Relaxed structures from a DFT study of Ir on Cu's site at the 1/2⟨110⟩ 60° dislocation in Cu (Fm-3m)

They can include metastable forms and reference structures, such as a clean host or a free molecule. Learned potentials proposed many of the starting structures, and made any amorphous part.

The defect in the dipole's cell (Cu629Ir), relaxed in PBEsol with the first 423 atoms held:
630
Lattice="38.3183 0 -0.6299 1.134 24.7042 0.6525 0 0 7.559" pbc="T T T"
Cu 37.302 9.267 -0.253
Cu 34.447 11.239 -0.177
Cu 31.819 0.883 -0.057
Cu 25.798 4.902 -0.086
Cu 21.376 4.965 -0.121
Cu 16.905 5.121 -0.135
Cu 22.924 6.986 -0.073
Cu 27.272 6.958 -0.053
Cu 31.613 7.018 -0.056
Cu 18.603 7.118 -0.092
Cu 35.933 7.139 -0.117
Cu 33.022 9.123 -0.106
Cu 30.176 11.139 -0.064
Cu 36.321 1.027 0.007
Cu 33.232 2.956 -0.027
Cu 37.722 3.107 0.033
Cu 30.205 4.933 -0.049
Cu 34.618 5.036 -0.019
Cu 24.434 9.028 -0.037
Cu 28.729 9.04 -0.048
Cu 20.152 9.137 -0.045
Cu 1.882 7.311 0.271
Cu 34.638 21.572 0.59
Cu 36.044 23.65 0.636
Cu 2.519 1.179 0.718
Cu 0.779 5.183 0.729
Cu 37.773 19.651 0.664
Cu 39.147 21.733 0.676
Cu 3.948 3.23 0.837
Cu 36.519 17.538 0.844
Cu 7.054 1.239 0.867
Cu 38.01 13.446 0.908
Cu 11.574 1.232 0.953
Cu 8.514 3.272 1.002
Cu 5.376 5.264 1.049
Cu 36.582 11.314 0.997
Cu 35.155 15.408 1.004
Cu 13.071 3.241 1.051
Cu 19.151 5.034 1.129
Cu 14.624 5.216 1.125
Cu 9.965 5.306 1.124
Cu 38.073 7.225 1.056
Cu 35.164 9.186 1.094
Cu 33.741 13.292 1.095
Cu 34.068 0.947 1.237
Cu 31.001 2.902 1.207
Cu 23.59 4.921 1.154
Cu 28.002 4.907 1.194
Cu 32.408 4.977 1.225
Cu 20.756 7.04 1.176
Cu 25.098 6.959 1.198
Cu 29.444 6.98 1.209
Cu 33.777 7.071 1.185
Cu 16.478 7.215 1.163
Cu 8.213 7.37 1.197
Cu 12.332 7.409 1.169
Cu 26.582 9.021 1.222
Cu 22.288 9.067 1.22
Cu 30.876 9.075 1.191
Cu 18.027 9.23 1.212
Cu 13.807 9.441 1.219
Cu 9.595 9.493 1.25
Cu 32.311 11.181 1.15
Cu 35.471 3.026 1.258
Cu 36.843 5.107 1.274
Cu 5.38 9.435 1.33
Cu 6.79 11.538 1.327
Cu 15.279 11.455 1.26
Cu 11.032 11.574 1.276
Cu 8.23 13.638 1.325
Cu 12.496 13.624 1.302
Cu 9.696 15.72 1.333
Cu 13.987 15.659 1.337
Cu 6.839 17.767 1.347
Cu 3.883 19.775 1.335
Cu 2.234 23.81 1.326
Cu 4.005 7.338 1.35
Cu 2.533 11.462 1.442
Cu 3.964 13.57 1.393
Cu 1.111 15.571 1.445
Cu 5.401 15.675 1.358
Cu 2.503 17.683 1.365
Cu 11.186 17.778 1.36
Cu 8.288 19.837 1.367
Cu 12.703 19.811 1.406
Cu 5.296 21.849 1.355
Cu 9.753 21.882 1.421
Cu 6.732 23.905 1.412
Cu 1.119 9.351 1.524
Cu 14.21 21.822 1.469
Cu 11.227 23.913 1.505
Cu 0.26 1.11 1.93
Cu 35.528 19.575 1.856
Cu 36.899 21.653 1.904
Cu 33.785 23.576 1.852
Cu 38.3 23.733 1.927
Cu 1.669 3.186 1.986
Cu 38.663 17.619 2.031
Cu 4.785 1.219 2.052
Cu 9.318 1.248 2.18
Cu 13.827 1.177 2.232
Cu 6.231 3.251 2.2
Cu 3.078 5.236 2.17
Cu 38.716 11.397 2.162
Cu 37.29 15.494 2.156
Cu 34.39 17.446 2.242
Cu 15.343 3.156 2.32
Cu 10.794 3.279 2.294
Cu 37.302 9.267 2.267
Cu 34.447 11.239 2.343
Cu 35.876 13.363 2.262
Cu 25.798 4.902 2.434
Cu 21.376 4.965 2.399
Cu 16.905 5.121 2.384
Cu 7.662 5.286 2.365
Cu 12.299 5.29 2.387
Cu 22.924 6.986 2.447
Cu 18.603 7.118 2.427
Cu 35.933 7.139 2.403
Cu 14.389 7.326 2.424
Cu 10.282 7.41 2.438
Cu 33.022 9.123 2.414
Cu 31.819 0.883 2.463
Cu 36.321 1.027 2.526
Cu 33.232 2.956 2.492
Cu 30.205 4.933 2.47
Cu 34.618 5.036 2.501
Cu 27.272 6.958 2.466
Cu 31.613 7.018 2.463
Cu 6.117 7.343 2.503
Cu 24.434 9.028 2.483
Cu 28.729 9.04 2.472
Cu 20.152 9.137 2.475
Cu 15.915 9.339 2.473
Cu 7.49 9.461 2.54
Cu 11.7 9.499 2.49
Cu 30.176 11.139 2.456
Cu 17.398 11.351 2.517
Cu 13.156 11.537 2.525
Cu 37.722 3.107 2.552
Cu 4.665 11.505 2.634
Cu 8.911 11.566 2.556
Cu 6.098 13.609 2.611
Cu 10.362 13.648 2.569
Cu 14.627 13.561 2.56
Cu 7.548 15.706 2.6
Cu 11.843 15.705 2.593
Cu 4.669 17.732 2.61
Cu 13.359 17.744 2.632
Cu 9.011 17.784 2.611
Cu 1.675 19.72 2.579
Cu 6.086 19.815 2.609
Cu 10.493 19.836 2.647
Cu 3.066 21.799 2.589
Cu 7.524 21.876 2.647
Cu 4.482 23.87 2.623
Cu 3.256 9.406 2.669
Cu 1.828 13.517 2.715
Cu 3.254 15.63 2.651
Cu 11.98 21.866 2.709
Cu 8.982 23.918 2.724
Cu 1.882 7.311 2.79
Cu 13.468 23.881 2.791
Cu 34.638 21.572 3.11
Cu 2.519 1.179 3.238
Cu 0.779 5.183 3.249
Cu 37.773 19.651 3.183
Cu 39.147 21.733 3.195
Cu 36.044 23.65 3.156
Cu 7.054 1.239 3.387
Cu 3.948 3.23 3.357
Cu 38.01 13.446 3.427
Cu 36.519 17.538 3.364
Cu 11.574 1.232 3.472
Cu 8.514 3.272 3.521
Cu 36.582 11.314 3.517
Cu 35.155 15.408 3.524
Cu 13.071 3.241 3.571
Cu 19.151 5.034 3.649
Cu 14.624 5.216 3.644
Cu 5.376 5.264 3.569
Cu 9.965 5.306 3.644
Cu 38.073 7.225 3.576
Cu 35.164 9.186 3.614
Cu 33.741 13.292 3.615
Cu 31.001 2.902 3.727
Cu 23.59 4.921 3.674
Cu 28.002 4.907 3.713
Cu 32.408 4.977 3.744
Cu 20.756 7.04 3.696
Cu 25.098 6.959 3.718
Cu 29.444 6.98 3.729
Cu 33.777 7.071 3.705
Cu 16.478 7.215 3.683
Cu 8.213 7.37 3.717
Cu 12.332 7.409 3.689
Cu 26.582 9.021 3.741
Cu 22.288 9.067 3.739
Cu 30.876 9.075 3.711
Cu 18.027 9.23 3.732
Cu 13.807 9.441 3.739
Cu 32.311 11.181 3.669
Cu 34.068 0.947 3.757
Cu 35.471 3.026 3.777
Cu 36.843 5.107 3.793
Cu 5.38 9.435 3.849
Cu 9.595 9.493 3.769
Cu 6.79 11.538 3.847
Cu 15.279 11.455 3.779
Cu 11.032 11.574 3.796
Cu 8.23 13.638 3.844
Cu 12.496 13.624 3.822
Cu 2.234 23.81 3.846
Cu 4.005 7.338 3.87
Cu 3.964 13.57 3.913
Cu 5.401 15.675 3.878
Cu 9.696 15.72 3.853
Cu 13.987 15.659 3.857
Cu 2.503 17.683 3.885
Cu 6.839 17.767 3.866
Cu 11.186 17.778 3.88
Cu 3.883 19.775 3.854
Cu 8.288 19.837 3.887
Cu 12.703 19.811 3.925
Cu 5.296 21.849 3.875
Cu 9.753 21.882 3.941
Cu 6.732 23.905 3.932
Cu 1.119 9.351 4.043
Cu 2.533 11.462 3.961
Cu 1.111 15.571 3.965
Cu 14.21 21.822 3.989
Cu 11.227 23.913 4.024
Cu 0.26 1.11 4.449
Cu 35.528 19.575 4.376
Cu 36.899 21.653 4.424
Cu 33.785 23.576 4.372
Cu 38.3 23.733 4.447
Cu 1.669 3.186 4.505
Cu 38.663 17.619 4.55
Cu 4.785 1.219 4.571
Cu 9.318 1.248 4.7
Cu 6.231 3.251 4.719
Cu 3.078 5.236 4.69
Cu 38.716 11.397 4.681
Cu 37.29 15.494 4.676
Cu 13.827 1.177 4.751
Cu 15.343 3.156 4.84
Cu 10.794 3.279 4.814
Cu 37.302 9.267 4.786
Cu 35.876 13.363 4.781
Cu 34.39 17.446 4.762
Cu 21.376 4.965 4.919
Cu 16.905 5.121 4.904
Cu 7.662 5.286 4.885
Cu 12.299 5.29 4.907
Cu 18.603 7.118 4.947
Cu 35.933 7.139 4.922
Cu 14.389 7.326 4.943
Cu 33.022 9.123 4.934
Cu 34.447 11.239 4.862
Cu 31.819 0.883 4.982
Cu 36.321 1.027 5.046
Cu 33.232 2.956 5.012
Cu 25.798 4.902 4.953
Cu 30.205 4.933 4.99
Cu 34.618 5.036 5.02
Cu 22.924 6.986 4.966
Cu 27.272 6.958 4.986
Cu 31.613 7.018 4.983
Cu 6.117 7.343 5.022
Cu 10.282 7.41 4.958
Cu 24.434 9.028 5.003
Cu 28.729 9.04 4.992
Cu 20.152 9.137 4.994
Cu 15.915 9.339 4.992
Cu 11.7 9.499 5.01
Cu 30.176 11.139 4.975
Cu 17.398 11.351 5.037
Cu 13.156 11.537 5.045
Cu 37.722 3.107 5.072
Cu 7.49 9.461 5.06
Cu 8.911 11.566 5.076
Cu 6.098 13.609 5.131
Cu 10.362 13.648 5.089
Cu 14.627 13.561 5.08
Cu 7.548 15.706 5.12
Cu 11.843 15.705 5.113
Cu 4.669 17.732 5.129
Cu 9.011 17.784 5.13
Cu 1.675 19.72 5.099
Cu 6.086 19.815 5.129
Cu 3.066 21.799 5.109
Cu 4.482 23.87 5.142
Cu 3.256 9.406 5.188
Cu 4.665 11.505 5.153
Cu 1.828 13.517 5.234
Cu 3.254 15.63 5.17
Cu 13.359 17.744 5.151
Cu 10.493 19.836 5.167
Cu 7.524 21.876 5.167
Cu 11.98 21.866 5.229
Cu 8.982 23.918 5.244
Cu 1.882 7.311 5.31
Cu 13.468 23.881 5.311
Cu 34.638 21.571 5.63
Cu 37.773 19.651 5.703
Cu 39.147 21.733 5.715
Cu 36.044 23.65 5.675
Cu 2.519 1.179 5.758
Cu 0.779 5.183 5.768
Cu 7.054 1.239 5.907
Cu 3.948 3.23 5.877
Cu 38.01 13.446 5.947
Cu 36.519 17.538 5.883
Cu 11.574 1.232 5.992
Cu 8.514 3.272 6.041
Cu 36.582 11.314 6.036
Cu 35.155 15.408 6.043
Cu 13.071 3.241 6.09
Cu 5.376 5.264 6.088
Cu 38.073 7.225 6.096
Cu 35.164 9.186 6.133
Cu 33.741 13.292 6.134
Cu 31.001 2.902 6.247
Cu 23.59 4.921 6.194
Cu 28.002 4.907 6.233
Cu 19.151 5.034 6.168
Cu 14.624 5.216 6.164
Cu 9.965 5.306 6.164
Cu 20.756 7.04 6.215
Cu 25.098 6.959 6.237
Cu 29.444 6.98 6.249
Cu 33.777 7.071 6.224
Cu 16.478 7.215 6.202
Cu 8.213 7.37 6.236
Cu 12.332 7.409 6.209
Cu 30.876 9.075 6.231
Cu 32.311 11.181 6.189
Cu 34.068 0.947 6.277
Cu 35.471 3.026 6.297
Cu 32.408 4.977 6.264
Cu 36.843 5.107 6.313
Cu 26.582 9.021 6.261
Cu 22.288 9.067 6.259
Cu 18.027 9.23 6.251
Cu 13.807 9.441 6.258
Cu 9.595 9.493 6.289
Cu 15.279 11.455 6.299
Cu 11.032 11.574 6.316
Cu 12.496 13.624 6.342
Cu 4.005 7.338 6.389
Cu 5.38 9.435 6.369
Cu 6.79 11.538 6.367
Cu 3.964 13.57 6.433
Cu 8.23 13.638 6.364
Cu 5.401 15.675 6.397
Cu 9.696 15.72 6.373
Cu 13.987 15.659 6.377
Cu 2.503 17.683 6.404
Cu 6.839 17.767 6.386
Cu 11.186 17.778 6.4
Cu 3.883 19.775 6.374
Cu 8.288 19.837 6.406
Cu 12.703 19.811 6.445
Cu 5.296 21.849 6.395
Cu 2.234 23.81 6.365
Cu 2.533 11.462 6.481
Cu 1.111 15.571 6.484
Cu 14.21 21.822 6.509
Cu 9.753 21.882 6.461
Cu 6.732 23.905 6.452
Cu 11.227 23.913 6.544
Cu 1.119 9.351 6.563
Cu 35.528 19.575 6.895
Cu 36.899 21.653 6.944
Cu 33.785 23.576 6.892
Cu 0.26 1.11 6.969
Cu 1.669 3.186 7.025
Cu 38.3 23.733 6.966
Cu 4.785 1.219 7.091
Cu 38.663 17.619 7.07
Cu 9.318 1.248 7.22
Cu 6.231 3.251 7.239
Cu 3.078 5.236 7.209
Cu 38.716 11.397 7.201
Cu 37.29 15.494 7.196
Cu 13.827 1.177 7.271
Cu 10.794 3.279 7.334
Cu 35.876 13.363 7.301
Cu 34.39 17.446 7.281
Cu 15.343 3.156 7.359
Cu 7.662 5.286 7.405
Cu 12.299 5.29 7.426
Cu 6.117 7.343 7.542
Cu 14.389 7.326 7.463
Cu 10.282 7.41 7.478
Cu 15.915 9.339 7.512
Cu 11.7 9.499 7.53
Cu 7.49 9.461 7.58
Cu 17.398 11.351 7.556
Cu 13.156 11.537 7.565
Cu 8.911 11.566 7.595
Cu 10.362 13.648 7.61
Cu 14.627 13.561 7.599
Cu 7.548 15.706 7.64
Cu 11.843 15.705 7.633
Cu 4.669 17.732 7.649
Cu 1.675 19.72 7.619
Cu 6.086 19.815 7.648
Cu 3.066 21.799 7.628
Cu 3.256 9.406 7.708
Cu 4.665 11.505 7.673
Cu 6.098 13.609 7.651
Cu 3.254 15.63 7.69
Cu 13.359 17.744 7.671
Cu 9.011 17.784 7.651
Cu 10.493 19.836 7.686
Cu 7.524 21.876 7.688
Cu 11.98 21.866 7.75
Cu 4.482 23.87 7.662
Cu 1.828 13.517 7.754
Cu 8.982 23.918 7.763
Cu 13.468 23.881 7.83
Cu 18.336 0.995 -0.265
Cu 27.323 0.827 -0.155
Cu 22.832 0.854 -0.23
Cu 19.851 2.971 -0.184
Cu 24.317 2.87 -0.146
Cu 28.774 2.87 -0.083
Cu 31.609 13.243 -0.091
Cu 25.913 11.087 -0.015
Cu 21.644 11.159 -0.005
Cu 23.115 13.18 0.029
Cu 27.362 13.178 -0.004
Cu 28.778 15.288 0.007
Cu 30.154 17.4 0.035
Cu 24.571 15.215 0.063
Cu 20.36 15.387 0.083
Cu 25.967 17.347 0.116
Cu 21.893 17.41 0.132
Ir 24.023 19.417 0.165
Cu 28.658 19.461 0.202
Cu 25.531 21.484 0.269
Cu 22.472 23.556 0.326
Cu 33.242 19.515 0.437
Cu 30.083 21.496 0.38
Cu 26.991 23.499 0.389
Cu 31.523 23.53 0.526
Cu 20.587 0.91 1.01
Cu 16.082 1.091 0.985
Cu 25.074 0.826 1.061
Cu 22.087 2.906 1.091
Cu 26.544 2.858 1.144
Cu 17.603 3.059 1.066
Cu 29.571 0.843 1.158
Cu 28.045 11.107 1.227
Cu 29.482 13.211 1.22
Cu 30.892 15.311 1.212
Cu 32.266 17.404 1.168
Cu 23.778 11.102 1.254
Cu 19.517 11.247 1.255
Cu 25.243 13.153 1.276
Cu 20.989 13.26 1.295
Cu 16.752 13.47 1.3
Cu 22.458 15.266 1.337
Cu 26.674 15.256 1.3
Cu 18.244 15.488 1.344
Cu 28.052 17.379 1.35
Cu 23.933 17.256 1.409
Cu 19.797 17.503 1.391
Cu 15.526 17.684 1.383
Cu 26.36 19.444 1.438
Cu 21.673 19.515 1.435
Cu 17.143 19.687 1.428
Cu 30.939 19.482 1.534
Cu 23.231 21.496 1.511
Cu 18.695 21.662 1.49
Cu 15.711 23.817 1.549
Cu 27.803 21.479 1.57
Cu 24.73 23.507 1.611
Cu 20.216 23.635 1.57
Cu 29.255 23.509 1.709
Cu 32.362 21.517 1.751
Cu 22.831 0.849 2.29
Cu 18.337 0.995 2.254
Cu 19.85 2.974 2.334
Cu 27.317 0.821 2.365
Cu 24.317 2.868 2.373
Cu 28.771 2.867 2.437
Cu 31.608 13.244 2.428
Cu 33.019 15.344 2.382
Cu 25.913 11.087 2.504
Cu 21.643 11.159 2.515
Cu 27.362 13.18 2.514
Cu 28.779 15.287 2.526
Cu 23.115 13.179 2.55
Cu 18.872 13.367 2.558
Cu 24.574 15.207 2.588
Cu 20.354 15.38 2.601
Cu 16.122 15.583 2.602
Cu 25.985 17.335 2.639
Cu 30.152 17.401 2.555
Cu 17.675 17.602 2.65
Cu 21.873 17.391 2.653
Cu 24.005 19.422 2.711
Cu 28.645 19.461 2.718
Cu 19.394 19.6 2.689
Cu 14.918 19.76 2.68
Cu 16.447 21.751 2.741
Cu 25.509 21.456 2.792
Cu 20.952 21.571 2.757
Cu 22.473 23.548 2.844
Cu 17.961 23.728 2.82
Cu 30.078 21.494 2.901
Cu 26.982 23.49 2.908
Cu 33.24 19.515 2.957
Cu 31.522 23.529 3.046
Cu 20.586 0.913 3.526
Cu 16.082 1.09 3.504
Cu 25.072 0.821 3.58
Cu 22.088 2.906 3.61
Cu 17.604 3.058 3.585
Cu 29.569 0.841 3.677
Cu 26.544 2.857 3.664
Cu 28.044 11.108 3.746
Cu 29.482 13.209 3.74
Cu 30.892 15.311 3.731
Cu 32.267 17.403 3.687
Cu 23.778 11.1 3.773
Cu 19.518 11.248 3.775
Cu 25.243 13.148 3.798
Cu 20.991 13.264 3.815
Cu 16.753 13.47 3.82
Cu 26.676 15.251 3.821
Cu 22.461 15.275 3.855
Cu 18.244 15.488 3.864
Cu 23.93 17.293 3.903
Cu 28.055 17.38 3.872
Cu 19.794 17.505 3.913
Cu 15.525 17.683 3.902
Cu 21.665 19.507 3.949
Cu 17.146 19.687 3.948
Cu 26.351 19.435 3.956
Cu 23.226 21.481 4.024
Cu 18.691 21.664 4.01
Cu 30.933 19.482 4.052
Cu 27.79 21.47 4.089
Cu 24.724 23.496 4.129
Cu 20.213 23.636 4.09
Cu 15.711 23.816 4.068
Cu 29.249 23.504 4.228
Cu 32.363 21.516 4.27
Cu 22.831 0.851 4.808
Cu 18.337 0.995 4.775
Cu 27.317 0.821 4.885
Cu 24.317 2.869 4.893
Cu 19.851 2.972 4.855
Cu 31.608 13.244 4.948
Cu 33.019 15.344 4.902
Cu 28.772 2.868 4.957
Cu 25.914 11.086 5.025
Cu 21.644 11.16 5.035
Cu 27.362 13.18 5.035
Cu 28.78 15.287 5.047
Cu 23.115 13.181 5.067
Cu 18.872 13.366 5.078
Cu 24.573 15.214 5.101
Cu 20.355 15.38 5.122
Cu 16.122 15.584 5.122
Cu 25.986 17.331 5.149
Cu 30.153 17.4 5.075
Cu 21.874 17.392 5.169
Cu 17.675 17.602 5.169
Cu 24.005 19.419 5.179
Cu 28.647 19.459 5.242
Cu 19.395 19.601 5.214
Cu 14.918 19.76 5.199
Cu 25.504 21.452 5.305
Cu 20.951 21.573 5.273
Cu 16.447 21.751 5.262
Cu 17.961 23.728 5.34
Cu 30.079 21.493 5.418
Cu 26.98 23.488 5.429
Cu 22.469 23.556 5.361
Cu 33.239 19.514 5.475
Cu 31.522 23.528 5.565
Cu 20.587 0.912 6.048
Cu 16.082 1.091 6.024
Cu 25.074 0.826 6.1
Cu 22.088 2.907 6.129
Cu 17.603 3.06 6.105
Cu 29.571 0.842 6.197
Cu 26.544 2.858 6.183
Cu 32.266 17.403 6.207
Cu 23.778 11.102 6.291
Cu 28.045 11.108 6.266
Cu 19.517 11.247 6.295
Cu 25.243 13.153 6.317
Cu 29.482 13.211 6.26
Cu 20.99 13.261 6.334
Cu 16.752 13.47 6.339
Cu 26.674 15.254 6.344
Cu 30.892 15.311 6.251
Cu 22.459 15.268 6.373
Cu 18.244 15.487 6.384
Cu 23.934 17.265 6.401
Cu 28.052 17.378 6.394
Cu 19.797 17.503 6.434
Cu 15.526 17.684 6.421
Cu 26.365 19.441 6.471
Cu 21.675 19.518 6.464
Cu 17.143 19.687 6.469
Cu 23.222 21.512 6.533
Cu 18.695 21.662 6.53
Cu 30.94 19.482 6.572
Cu 27.804 21.477 6.607
Cu 24.728 23.508 6.647
Cu 20.216 23.635 6.61
Cu 15.711 23.816 6.588
Cu 29.255 23.507 6.747
Cu 32.363 21.517 6.789
Cu 33.019 15.344 7.422
Cu 18.873 13.369 7.598
Cu 16.122 15.583 7.641
Cu 17.674 17.602 7.689
Cu 19.394 19.6 7.731
Cu 14.916 19.76 7.719
Cu 20.95 21.575 7.795
Cu 16.446 21.752 7.781
Cu 17.96 23.729 7.86
